Relaxed structures from a DFT study of the reaction SiH2Cl2(g) → SiHCl2* + H* (dissociative adsorption; SiHCl2 goes to the Sn atom and H to the Si atom) at the two atoms of one dimer (bare Si and bare Sn) on clean Si(001)-2×1

They can include metastable forms and reference structures, such as a clean host or a free molecule. Learned potentials proposed many of the starting structures, and made any amorphous part.

A slab (Cl2H34Si112Sn), relaxed in r2SCAN+rVV10 with the first 64 atoms held:
149
Lattice="15.3748 0 0 0 15.3748 0 0 0 25" pbc="T T F"
H 1.922 0.789 6
H 5.766 0.789 6
H 9.609 0.789 6
H 13.453 0.789 6
H 1.922 3.055 6
H 5.766 3.055 6
H 9.609 3.055 6
H 13.453 3.055 6
H 1.922 4.633 6
H 5.766 4.633 6
H 9.609 4.633 6
H 13.453 4.633 6
H 1.922 6.899 6
H 5.766 6.899 6
H 9.609 6.899 6
H 13.453 6.899 6
H 1.922 8.476 6
H 5.766 8.476 6
H 9.609 8.476 6
H 13.453 8.476 6
H 1.922 10.742 6
H 5.766 10.742 6
H 9.609 10.742 6
H 13.453 10.742 6
H 1.922 12.32 6
H 5.766 12.32 6
H 9.609 12.32 6
H 13.453 12.32 6
H 1.922 14.586 6
H 5.766 14.586 6
H 9.609 14.586 6
H 13.453 14.586 6
Si 1.922 1.922 6.968
Si 5.766 1.922 6.968
Si 9.609 1.922 6.968
Si 13.453 1.922 6.968
Si 1.922 5.766 6.968
Si 5.766 5.766 6.968
Si 9.609 5.766 6.968
Si 13.453 5.766 6.968
Si 1.922 9.609 6.968
Si 5.766 9.609 6.968
Si 9.609 9.609 6.968
Si 13.453 9.609 6.968
Si 1.922 13.453 6.968
Si 5.766 13.453 6.968
Si 9.609 13.453 6.968
Si 13.453 13.453 6.968
Si 0 1.922 8.327
Si 3.844 1.922 8.327
Si 7.687 1.922 8.327
Si 11.531 1.922 8.327
Si 0 5.766 8.327
Si 3.844 5.766 8.327
Si 7.687 5.766 8.327
Si 11.531 5.766 8.327
Si 0 9.609 8.327
Si 3.844 9.609 8.327
Si 7.687 9.609 8.327
Si 11.531 9.609 8.327
Si 0 13.453 8.327
Si 3.844 13.453 8.327
Si 7.687 13.453 8.327
Si 11.531 13.453 8.327
Si 3.91 0 9.682
Si 7.674 -0.001 9.687
Si 11.599 -0.001 9.681
Si 15.362 0 9.684
Si 3.859 3.842 9.683
Si 7.632 3.846 9.69
Si 11.541 3.845 9.691
Si 15.313 3.841 9.678
Si 3.903 7.687 9.678
Si 7.668 7.687 9.683
Si 11.592 7.687 9.683
Si 15.352 7.687 9.685
Si 3.858 11.534 9.681
Si 7.632 11.53 9.688
Si 11.542 11.53 9.689
Si 15.312 11.534 9.676
Si 1.957 0.001 10.941
Si 1.891 3.843 10.94
Si 1.949 7.687 10.936
Si 9.634 7.684 10.94
Si 1.889 11.535 10.936
Si 9.646 15.372 10.94
Si 9.58 3.861 10.971
Si 9.581 11.513 10.966
Si 5.796 0 11.142
Si 13.487 -0.001 11.139
Si 5.735 3.836 11.135
Si 13.429 3.838 11.131
Si 5.787 7.686 11.133
Si 13.477 7.688 11.144
Si 5.734 11.54 11.133
Si 13.429 11.538 11.13
Si 1.923 1.923 12.269
Si 9.618 1.917 12.274
Si 1.92 5.767 12.265
Si 9.613 5.793 12.301
Si 1.916 9.611 12.259
Si 9.616 9.58 12.29
Si 1.921 13.454 12.268
Si 9.613 13.451 12.278
Si 13.455 1.919 12.545
Si 5.753 5.758 12.534
Si 13.454 5.752 12.537
Si 5.753 9.616 12.526
Si 13.452 9.625 12.535
Si 13.452 13.454 12.548
Si 5.766 1.919 12.553
Si 5.766 13.456 12.553
Si 3.737 1.818 13.807
Si 11.439 1.787 13.811
Si 0.105 2.031 13.801
Si 7.796 2.013 13.806
Si 0.102 5.654 13.797
Si 7.772 5.665 13.784
Si 11.449 5.829 13.81
Si 3.736 5.874 13.799
Si 3.733 9.512 13.787
Si 11.445 9.553 13.806
Si 0.101 9.723 13.793
Si 7.776 9.703 13.766
Si 0.104 13.344 13.802
Si 7.791 13.346 13.813
Si 3.736 13.567 13.806
Si 11.434 13.583 13.817
Si 0.982 0 14.538
Si 2.849 3.848 14.539
Si 10.551 3.812 14.488
Si 0.975 7.69 14.528
Si 2.847 11.538 14.53
Si 10.537 11.562 14.496
Si 8.692 15.368 14.551
Si 8.471 7.686 14.715
Si 8.338 3.845 15.224
Si 3.205 7.698 15.244
Si 8.315 11.508 15.237
Si 3.206 0.004 15.263
Si 10.92 0 15.287
Si 0.624 3.845 15.264
Si 0.625 11.53 15.263
Sn 10.993 7.692 15.692
H 7.425 7.775 16.241
Cl 5.805 5.804 17.534
Si 6.656 7.638 17.559
H 5.65 8.707 17.632
Cl 8.038 7.808 19.023

A slab (Cl2H34Si112Sn), relaxed in r2SCAN+rVV10 with the first 64 atoms held:
149
Lattice="15.3748 0 0 0 15.3748 0 0 0 25" pbc="T T F"
H 1.922 0.789 6
H 5.766 0.789 6
H 9.609 0.789 6
H 13.453 0.789 6
H 1.922 3.055 6
H 5.766 3.055 6
H 9.609 3.055 6
H 13.453 3.055 6
H 1.922 4.633 6
H 5.766 4.633 6
H 9.609 4.633 6
H 13.453 4.633 6
H 1.922 6.899 6
H 5.766 6.899 6
H 9.609 6.899 6
H 13.453 6.899 6
H 1.922 8.476 6
H 5.766 8.476 6
H 9.609 8.476 6
H 13.453 8.476 6
H 1.922 10.742 6
H 5.766 10.742 6
H 9.609 10.742 6
H 13.453 10.742 6
H 1.922 12.32 6
H 5.766 12.32 6
H 9.609 12.32 6
H 13.453 12.32 6
H 1.922 14.586 6
H 5.766 14.586 6
H 9.609 14.586 6
H 13.453 14.586 6
Si 1.922 1.922 6.968
Si 5.766 1.922 6.968
Si 9.609 1.922 6.968
Si 13.453 1.922 6.968
Si 1.922 5.766 6.968
Si 5.766 5.766 6.968
Si 9.609 5.766 6.968
Si 13.453 5.766 6.968
Si 1.922 9.609 6.968
Si 5.766 9.609 6.968
Si 9.609 9.609 6.968
Si 13.453 9.609 6.968
Si 1.922 13.453 6.968
Si 5.766 13.453 6.968
Si 9.609 13.453 6.968
Si 13.453 13.453 6.968
Si 0 1.922 8.327
Si 3.844 1.922 8.327
Si 7.687 1.922 8.327
Si 11.531 1.922 8.327
Si 0 5.766 8.327
Si 3.844 5.766 8.327
Si 7.687 5.766 8.327
Si 11.531 5.766 8.327
Si 0 9.609 8.327
Si 3.844 9.609 8.327
Si 7.687 9.609 8.327
Si 11.531 9.609 8.327
Si 0 13.453 8.327
Si 3.844 13.453 8.327
Si 7.687 13.453 8.327
Si 11.531 13.453 8.327
Si 3.91 -0.001 9.68
Si 7.676 0 9.686
Si 11.598 0 9.682
Si 15.361 0 9.685
Si 3.858 3.842 9.681
Si 7.633 3.846 9.688
Si 11.541 3.845 9.691
Si 15.311 3.84 9.677
Si 3.904 7.687 9.678
Si 7.669 7.687 9.683
Si 11.592 7.687 9.682
Si 15.352 7.688 9.685
Si 3.859 11.533 9.682
Si 7.633 11.529 9.688
Si 11.543 11.531 9.69
Si 15.312 11.534 9.678
Si 1.957 0 10.939
Si 9.646 0.001 10.943
Si 1.889 3.841 10.937
Si 1.949 7.689 10.934
Si 9.636 7.689 10.938
Si 1.89 11.531 10.94
Si 9.58 3.868 10.972
Si 9.583 11.514 10.968
Si 13.485 -0.001 11.141
Si 5.735 3.838 11.131
Si 13.428 3.836 11.132
Si 5.787 7.687 11.133
Si 13.476 7.688 11.144
Si 5.736 11.535 11.132
Si 13.429 11.539 11.133
Si 5.796 15.373 11.139
Si 1.923 1.922 12.267
Si 9.613 1.925 12.275
Si 1.915 5.766 12.258
Si 9.611 5.8 12.301
Si 1.922 9.607 12.265
Si 9.616 9.582 12.291
Si 1.924 13.453 12.266
Si 9.612 13.454 12.278
Si 5.764 1.92 12.544
Si 13.453 1.917 12.55
Si 5.752 5.759 12.53
Si 13.452 5.751 12.535
Si 5.757 9.614 12.531
Si 13.452 9.624 12.537
Si 5.767 13.452 12.547
Si 13.451 13.456 12.553
Si 3.741 1.815 13.802
Si 11.433 1.787 13.816
Si 0.107 2.024 13.802
Si 7.787 2.014 13.801
Si 0.1 5.655 13.793
Si 7.772 5.675 13.778
Si 11.448 5.83 13.809
Si 3.73 5.873 13.786
Si 3.74 9.504 13.796
Si 11.444 9.55 13.808
Si 0.102 9.719 13.795
Si 7.784 9.695 13.766
Si 0.108 13.348 13.802
Si 7.787 13.34 13.81
Si 3.741 13.559 13.801
Si 11.43 13.583 13.82
Si 1.001 -0.001 14.537
Si 2.853 3.843 14.53
Si 10.551 3.815 14.489
Si 0.979 7.687 14.529
Si 2.856 11.531 14.535
Si 10.532 11.56 14.494
Si 8.672 15.365 14.55
Si 8.445 7.685 14.761
Si 8.329 3.849 15.218
Si 3.209 7.686 15.248
Si 8.315 11.506 15.235
Si 3.227 -0.001 15.262
Si 10.896 0 15.286
Si 0.631 3.844 15.252
Si 0.632 11.53 15.254
Sn 10.987 7.689 15.69
H 5.615 5.442 16.297
Cl 7.01 7.908 16.893
Si 6.225 6.045 17.492
H 7.344 5.306 18.087
Cl 4.818 6.435 18.899

A slab (Cl2H34Si112Sn), relaxed in r2SCAN+rVV10 with the first 64 atoms held:
149
Lattice="15.3748 0 0 0 15.3748 0 0 0 25" pbc="T T F"
H 1.922 0.789 6
H 5.766 0.789 6
H 9.609 0.789 6
H 13.453 0.789 6
H 1.922 3.055 6
H 5.766 3.055 6
H 9.609 3.055 6
H 13.453 3.055 6
H 1.922 4.633 6
H 5.766 4.633 6
H 9.609 4.633 6
H 13.453 4.633 6
H 1.922 6.899 6
H 5.766 6.899 6
H 9.609 6.899 6
H 13.453 6.899 6
H 1.922 8.476 6
H 5.766 8.476 6
H 9.609 8.476 6
H 13.453 8.476 6
H 1.922 10.742 6
H 5.766 10.742 6
H 9.609 10.742 6
H 13.453 10.742 6
H 1.922 12.32 6
H 5.766 12.32 6
H 9.609 12.32 6
H 13.453 12.32 6
H 1.922 14.586 6
H 5.766 14.586 6
H 9.609 14.586 6
H 13.453 14.586 6
Si 1.922 1.922 6.968
Si 5.766 1.922 6.968
Si 9.609 1.922 6.968
Si 13.453 1.922 6.968
Si 1.922 5.766 6.968
Si 5.766 5.766 6.968
Si 9.609 5.766 6.968
Si 13.453 5.766 6.968
Si 1.922 9.609 6.968
Si 5.766 9.609 6.968
Si 9.609 9.609 6.968
Si 13.453 9.609 6.968
Si 1.922 13.453 6.968
Si 5.766 13.453 6.968
Si 9.609 13.453 6.968
Si 13.453 13.453 6.968
Si 0 1.922 8.327
Si 3.844 1.922 8.327
Si 7.687 1.922 8.327
Si 11.531 1.922 8.327
Si 0 5.766 8.327
Si 3.844 5.766 8.327
Si 7.687 5.766 8.327
Si 11.531 5.766 8.327
Si 0 9.609 8.327
Si 3.844 9.609 8.327
Si 7.687 9.609 8.327
Si 11.531 9.609 8.327
Si 0 13.453 8.327
Si 3.844 13.453 8.327
Si 7.687 13.453 8.327
Si 11.531 13.453 8.327
Si 3.906 0 9.681
Si 7.674 -0.001 9.685
Si 11.602 -0.001 9.682
Si 15.36 0.002 9.683
Si 3.857 3.841 9.679
Si 7.63 3.846 9.687
Si 11.542 3.846 9.693
Si 15.314 3.84 9.677
Si 3.9 7.688 9.678
Si 7.67 7.687 9.684
Si 11.596 7.687 9.686
Si 15.354 7.688 9.688
Si 3.856 11.533 9.68
Si 7.631 11.529 9.686
Si 11.544 11.528 9.692
Si 15.312 11.534 9.675
Si 1.951 0.003 10.941
Si 1.892 3.842 10.938
Si 1.948 7.693 10.943
Si 9.637 7.685 10.942
Si 1.888 11.534 10.935
Si 9.648 15.372 10.937
Si 9.576 3.864 10.97
Si 9.578 11.51 10.967
Si 5.794 -0.001 11.136
Si 13.488 -0.001 11.144
Si 5.733 3.835 11.129
Si 13.432 3.836 11.133
Si 5.786 7.687 11.129
Si 5.734 11.537 11.127
Si 13.432 11.539 11.132
Si 13.481 7.689 11.151
Si 1.924 1.924 12.27
Si 9.615 1.919 12.273
Si 1.921 5.765 12.26
Si 9.619 5.798 12.307
Si 1.921 9.617 12.266
Si 9.624 9.576 12.301
Si 1.917 13.455 12.258
Si 9.615 13.45 12.274
Si 5.763 1.918 12.544
Si 13.463 5.749 12.54
Si 5.749 5.758 12.523
Si 5.748 9.615 12.523
Si 13.472 9.629 12.541
Si 5.76 13.453 12.541
Si 13.459 1.92 12.553
Si 13.465 13.453 12.554
Si 3.742 1.804 13.805
Si 11.434 1.794 13.812
Si 0.113 2.025 13.808
Si 7.788 2.021 13.799
Si 0.113 5.655 13.797
Si 7.752 5.67 13.794
Si 11.459 5.823 13.815
Si 3.736 5.865 13.789
Si 3.731 9.509 13.784
Si 11.463 9.559 13.809
Si 0.117 9.738 13.81
Si 7.758 9.703 13.783
Si 0.119 13.332 13.812
Si 7.785 13.355 13.797
Si 3.723 13.548 13.772
Si 11.438 13.588 13.814
Si 8.678 0 14.545
Si 2.864 3.835 14.538
Si 10.536 3.816 14.497
Si 0.989 7.695 14.515
Si 10.55 11.566 14.502
Si 0.999 15.365 14.531
Si 8.535 7.687 14.62
Si 2.907 11.529 14.631
Si 8.314 3.848 15.236
Si 3.21 7.687 15.231
Si 8.318 11.525 15.226
Si 3.222 15.355 15.248
Si 10.904 0.003 15.283
Si 0.641 3.844 15.259
Si 0.628 11.533 15.309
Sn 10.993 7.694 15.683
H 5.828 9.477 16.318
Cl 4.281 11.806 17.038
Si 5.504 10.201 17.559
H 6.658 10.783 18.258
Cl 4.487 8.99 18.831

A slab (Cl2H34Si112Sn), relaxed in r2SCAN+rVV10 with the first 64 atoms held:
149
Lattice="15.3748 0 0 0 15.3748 0 0 0 25" pbc="T T F"
H 1.922 0.789 6
H 5.766 0.789 6
H 9.609 0.789 6
H 13.453 0.789 6
H 1.922 3.055 6
H 5.766 3.055 6
H 9.609 3.055 6
H 13.453 3.055 6
H 1.922 4.633 6
H 5.766 4.633 6
H 9.609 4.633 6
H 13.453 4.633 6
H 1.922 6.899 6
H 5.766 6.899 6
H 9.609 6.899 6
H 13.453 6.899 6
H 1.922 8.476 6
H 5.766 8.476 6
H 9.609 8.476 6
H 13.453 8.476 6
H 1.922 10.742 6
H 5.766 10.742 6
H 9.609 10.742 6
H 13.453 10.742 6
H 1.922 12.32 6
H 5.766 12.32 6
H 9.609 12.32 6
H 13.453 12.32 6
H 1.922 14.586 6
H 5.766 14.586 6
H 9.609 14.586 6
H 13.453 14.586 6
Si 1.922 1.922 6.968
Si 5.766 1.922 6.968
Si 9.609 1.922 6.968
Si 13.453 1.922 6.968
Si 1.922 5.766 6.968
Si 5.766 5.766 6.968
Si 9.609 5.766 6.968
Si 13.453 5.766 6.968
Si 1.922 9.609 6.968
Si 5.766 9.609 6.968
Si 9.609 9.609 6.968
Si 13.453 9.609 6.968
Si 1.922 13.453 6.968
Si 5.766 13.453 6.968
Si 9.609 13.453 6.968
Si 13.453 13.453 6.968
Si 0 1.922 8.327
Si 3.844 1.922 8.327
Si 7.687 1.922 8.327
Si 11.531 1.922 8.327
Si 0 5.766 8.327
Si 3.844 5.766 8.327
Si 7.687 5.766 8.327
Si 11.531 5.766 8.327
Si 0 9.609 8.327
Si 3.844 9.609 8.327
Si 7.687 9.609 8.327
Si 11.531 9.609 8.327
Si 0 13.453 8.327
Si 3.844 13.453 8.327
Si 7.687 13.453 8.327
Si 11.531 13.453 8.327
Si 3.909 0 9.681
Si 7.677 0.001 9.687
Si 11.599 0 9.683
Si 15.361 0 9.688
Si 3.858 3.842 9.683
Si 7.627 3.843 9.685
Si 11.54 3.842 9.689
Si 15.317 3.838 9.675
Si 3.904 7.687 9.681
Si 7.66 7.689 9.68
Si 11.586 7.687 9.681
Si 15.357 7.688 9.686
Si 3.863 11.533 9.681
Si 7.633 11.53 9.689
Si 11.543 11.531 9.691
Si 15.318 11.536 9.677
Si 1.956 0.001 10.942
Si 9.649 0.003 10.945
Si 1.891 3.845 10.942
Si 1.952 7.688 10.942
Si 9.626 7.69 10.932
Si 1.896 11.535 10.937
Si 9.575 3.852 10.96
Si 9.582 11.517 10.969
Si 5.796 0.002 11.139
Si 13.484 0 11.147
Si 5.733 3.842 11.136
Si 13.433 3.825 11.124
Si 5.785 7.687 11.142
Si 13.473 7.688 11.137
Si 5.738 11.532 11.136
Si 13.433 11.547 11.128
Si 1.923 1.923 12.27
Si 9.609 1.922 12.287
Si 1.917 5.766 12.272
Si 9.562 5.787 12.263
Si 1.927 9.615 12.261
Si 9.579 9.584 12.285
Si 1.925 13.454 12.268
Si 9.611 13.456 12.28
Si 5.763 1.923 12.546
Si 13.481 5.744 12.516
Si 5.759 5.757 12.544
Si 5.765 9.616 12.544
Si 13.483 9.627 12.524
Si 5.764 13.455 12.544
Si 13.453 1.918 12.56
Si 13.455 13.456 12.561
Si 11.435 5.712 13.702
Si 11.451 9.664 13.743
Si 3.74 1.819 13.804
Si 11.43 1.78 13.832
Si 0.111 2.025 13.809
Si 7.782 2.026 13.814
Si 0.106 5.649 13.809
Si 7.783 5.7 13.794
Si 3.735 5.874 13.802
Si 3.739 9.502 13.798
Si 0.121 9.721 13.793
Si 7.787 9.669 13.802
Si 0.114 13.343 13.809
Si 7.784 13.359 13.806
Si 3.742 13.559 13.803
Si 11.429 13.605 13.826
Si 2.851 3.847 14.538
Si 10.488 3.768 14.528
Si 0.977 7.684 14.542
Si 2.857 11.53 14.535
Si 10.485 11.62 14.524
Si 1.005 15.372 14.538
Si 8.668 0.005 14.557
Si 8.131 7.681 15.022
Si 8.271 3.862 15.246
Sn 10.744 7.674 15.232
Si 8.273 11.522 15.235
Si 3.228 0.001 15.262
Si 10.895 0.004 15.304
Si 0.628 3.839 15.273
Si 3.209 7.689 15.262
Si 0.634 11.525 15.266
H 7.504 7.676 16.376
Cl 13.963 8.326 17.1
Si 12.171 7.328 17.347
Cl 12.563 5.314 17.496
H 11.625 7.766 18.648

A slab (Cl2H34Si112Sn), relaxed in r2SCAN+rVV10 with the first 64 atoms held:
149
Lattice="15.3748 0 0 0 15.3748 0 0 0 25" pbc="T T F"
H 1.922 0.789 6
H 5.766 0.789 6
H 9.609 0.789 6
H 13.453 0.789 6
H 1.922 3.055 6
H 5.766 3.055 6
H 9.609 3.055 6
H 13.453 3.055 6
H 1.922 4.633 6
H 5.766 4.633 6
H 9.609 4.633 6
H 13.453 4.633 6
H 1.922 6.899 6
H 5.766 6.899 6
H 9.609 6.899 6
H 13.453 6.899 6
H 1.922 8.476 6
H 5.766 8.476 6
H 9.609 8.476 6
H 13.453 8.476 6
H 1.922 10.742 6
H 5.766 10.742 6
H 9.609 10.742 6
H 13.453 10.742 6
H 1.922 12.32 6
H 5.766 12.32 6
H 9.609 12.32 6
H 13.453 12.32 6
H 1.922 14.586 6
H 5.766 14.586 6
H 9.609 14.586 6
H 13.453 14.586 6
Si 1.922 1.922 6.968
Si 5.766 1.922 6.968
Si 9.609 1.922 6.968
Si 13.453 1.922 6.968
Si 1.922 5.766 6.968
Si 5.766 5.766 6.968
Si 9.609 5.766 6.968
Si 13.453 5.766 6.968
Si 1.922 9.609 6.968
Si 5.766 9.609 6.968
Si 9.609 9.609 6.968
Si 13.453 9.609 6.968
Si 1.922 13.453 6.968
Si 5.766 13.453 6.968
Si 9.609 13.453 6.968
Si 13.453 13.453 6.968
Si 0 1.922 8.327
Si 3.844 1.922 8.327
Si 7.687 1.922 8.327
Si 11.531 1.922 8.327
Si 0 5.766 8.327
Si 3.844 5.766 8.327
Si 7.687 5.766 8.327
Si 11.531 5.766 8.327
Si 0 9.609 8.327
Si 3.844 9.609 8.327
Si 7.687 9.609 8.327
Si 11.531 9.609 8.327
Si 0 13.453 8.327
Si 3.844 13.453 8.327
Si 7.687 13.453 8.327
Si 11.531 13.453 8.327
Si 3.91 0 9.683
Si 7.676 0 9.689
Si 11.599 0 9.682
Si 15.362 0 9.685
Si 3.865 3.841 9.683
Si 7.632 3.844 9.69
Si 11.541 3.844 9.69
Si 15.319 3.84 9.675
Si 3.905 7.688 9.682
Si 7.659 7.686 9.681
Si 11.585 7.687 9.681
Si 15.357 7.687 9.685
Si 3.86 11.533 9.685
Si 7.626 11.533 9.686
Si 11.539 11.532 9.689
Si 15.318 11.536 9.674
Si 1.956 -0.002 10.941
Si 1.896 3.838 10.936
Si 1.951 7.688 10.941
Si 9.625 7.685 10.933
Si 1.891 11.53 10.941
Si 9.649 15.373 10.945
Si 9.581 3.857 10.97
Si 9.574 11.523 10.961
Si 5.796 -0.001 11.145
Si 13.485 0 11.142
Si 5.738 3.84 11.142
Si 13.433 3.83 11.123
Si 5.786 7.688 11.145
Si 13.473 7.688 11.134
Si 5.734 11.535 11.141
Si 13.433 11.548 11.12
Si 1.921 1.921 12.268
Si 9.612 1.918 12.282
Si 1.925 5.759 12.258
Si 9.578 5.791 12.285
Si 1.916 9.609 12.272
Si 9.562 9.588 12.265
Si 1.92 13.451 12.268
Si 9.611 13.453 12.285
Si 13.483 5.749 12.519
Si 5.764 5.757 12.549
Si 5.76 9.618 12.547
Si 13.48 9.63 12.513
Si 5.764 1.918 12.554
Si 13.455 1.92 12.551
Si 5.764 13.455 12.556
Si 13.454 13.455 12.552
Si 11.454 5.714 13.74
Si 11.437 9.661 13.702
Si 3.734 1.815 13.806
Si 11.437 1.771 13.821
Si 0.106 2.033 13.805
Si 7.79 2.012 13.815
Si 0.118 5.653 13.789
Si 7.789 5.703 13.805
Si 3.734 5.873 13.797
Si 3.733 9.502 13.802
Si 0.103 9.724 13.809
Si 7.785 9.676 13.799
Si 0.106 13.344 13.805
Si 7.789 13.353 13.82
Si 3.733 13.56 13.806
Si 11.437 13.595 13.825
Si 0.981 0.001 14.54
Si 2.847 3.846 14.535
Si 10.498 3.756 14.521
Si 0.973 7.689 14.541
Si 2.846 11.53 14.537
Si 10.498 11.608 14.526
Si 8.693 15.369 14.559
Si 8.132 7.693 15.024
Si 8.29 3.852 15.237
Sn 10.746 7.7 15.234
Si 8.285 11.515 15.248
Si 3.204 0 15.261
Si 0.623 3.849 15.265
Si 3.205 7.686 15.261
Si 0.623 11.534 15.272
Si 10.922 15.372 15.305
H 7.505 7.696 16.378
Cl 13.947 6.974 17.1
Si 12.186 8.026 17.344
Cl 12.635 10.029 17.475
H 11.63 7.614 18.649

A slab (Cl2H34Si112Sn), relaxed in r2SCAN+rVV10 with the first 64 atoms held:
149
Lattice="15.3748 0 0 0 15.3748 0 0 0 25" pbc="T T F"
H 1.922 0.789 6
H 5.766 0.789 6
H 9.609 0.789 6
H 13.453 0.789 6
H 1.922 3.055 6
H 5.766 3.055 6
H 9.609 3.055 6
H 13.453 3.055 6
H 1.922 4.633 6
H 5.766 4.633 6
H 9.609 4.633 6
H 13.453 4.633 6
H 1.922 6.899 6
H 5.766 6.899 6
H 9.609 6.899 6
H 13.453 6.899 6
H 1.922 8.476 6
H 5.766 8.476 6
H 9.609 8.476 6
H 13.453 8.476 6
H 1.922 10.742 6
H 5.766 10.742 6
H 9.609 10.742 6
H 13.453 10.742 6
H 1.922 12.32 6
H 5.766 12.32 6
H 9.609 12.32 6
H 13.453 12.32 6
H 1.922 14.586 6
H 5.766 14.586 6
H 9.609 14.586 6
H 13.453 14.586 6
Si 1.922 1.922 6.968
Si 5.766 1.922 6.968
Si 9.609 1.922 6.968
Si 13.453 1.922 6.968
Si 1.922 5.766 6.968
Si 5.766 5.766 6.968
Si 9.609 5.766 6.968
Si 13.453 5.766 6.968
Si 1.922 9.609 6.968
Si 5.766 9.609 6.968
Si 9.609 9.609 6.968
Si 13.453 9.609 6.968
Si 1.922 13.453 6.968
Si 5.766 13.453 6.968
Si 9.609 13.453 6.968
Si 13.453 13.453 6.968
Si 0 1.922 8.327
Si 3.844 1.922 8.327
Si 7.687 1.922 8.327
Si 11.531 1.922 8.327
Si 0 5.766 8.327
Si 3.844 5.766 8.327
Si 7.687 5.766 8.327
Si 11.531 5.766 8.327
Si 0 9.609 8.327
Si 3.844 9.609 8.327
Si 7.687 9.609 8.327
Si 11.531 9.609 8.327
Si 0 13.453 8.327
Si 3.844 13.453 8.327
Si 7.687 13.453 8.327
Si 11.531 13.453 8.327
Si 3.91 0 9.681
Si 7.677 0.001 9.687
Si 11.599 0 9.683
Si 15.361 0 9.688
Si 3.858 3.842 9.683
Si 7.627 3.843 9.685
Si 11.541 3.843 9.69
Si 15.317 3.839 9.676
Si 3.904 7.687 9.681
Si 7.66 7.688 9.68
Si 11.586 7.687 9.681
Si 15.357 7.688 9.686
Si 3.863 11.533 9.681
Si 7.633 11.53 9.688
Si 11.543 11.531 9.691
Si 15.318 11.536 9.677
Si 1.957 0.001 10.941
Si 9.648 0.002 10.945
Si 1.89 3.845 10.943
Si 1.951 7.688 10.942
Si 9.626 7.69 10.932
Si 1.896 11.535 10.937
Si 9.575 3.852 10.961
Si 9.582 11.518 10.969
Si 5.796 0.001 11.139
Si 13.485 -0.001 11.147
Si 5.734 3.842 11.136
Si 13.433 3.825 11.125
Si 5.786 7.687 11.141
Si 13.473 7.688 11.138
Si 5.738 11.532 11.136
Si 13.433 11.547 11.129
Si 1.924 1.923 12.268
Si 9.609 1.922 12.286
Si 1.917 5.766 12.273
Si 9.563 5.788 12.265
Si 1.928 9.615 12.261
Si 9.578 9.584 12.284
Si 1.926 13.454 12.268
Si 9.609 13.456 12.28
Si 5.763 1.922 12.546
Si 13.48 5.744 12.518
Si 5.76 5.757 12.543
Si 5.765 9.616 12.543
Si 13.483 9.627 12.524
Si 5.764 13.455 12.544
Si 13.453 1.918 12.56
Si 13.455 13.456 12.562
Si 11.435 5.712 13.705
Si 11.45 9.663 13.742
Si 3.74 1.817 13.803
Si 11.43 1.779 13.831
Si 0.112 2.024 13.808
Si 7.782 2.025 13.814
Si 0.105 5.649 13.813
Si 7.783 5.701 13.794
Si 3.736 5.874 13.802
Si 3.741 9.502 13.797
Si 0.121 9.721 13.794
Si 7.786 9.67 13.801
Si 0.114 13.342 13.81
Si 7.784 13.358 13.807
Si 3.743 13.56 13.804
Si 11.428 13.605 13.826
Si 2.853 3.846 14.537
Si 10.488 3.767 14.526
Si 0.978 7.684 14.544
Si 2.859 11.53 14.535
Si 10.484 11.619 14.523
Si 1.007 15.371 14.539
Si 8.666 0.005 14.558
Si 8.129 7.682 15.022
Si 8.272 3.861 15.244
Sn 10.743 7.676 15.235
Si 8.273 11.521 15.236
Si 3.23 0.001 15.265
Si 10.894 0.003 15.303
Si 0.631 3.836 15.272
Si 3.21 7.689 15.261
Si 0.637 11.525 15.267
H 7.499 7.678 16.374
Cl 13.909 8.52 17.102
Si 12.203 7.38 17.337
Cl 12.753 5.4 17.428
H 11.633 7.739 18.652
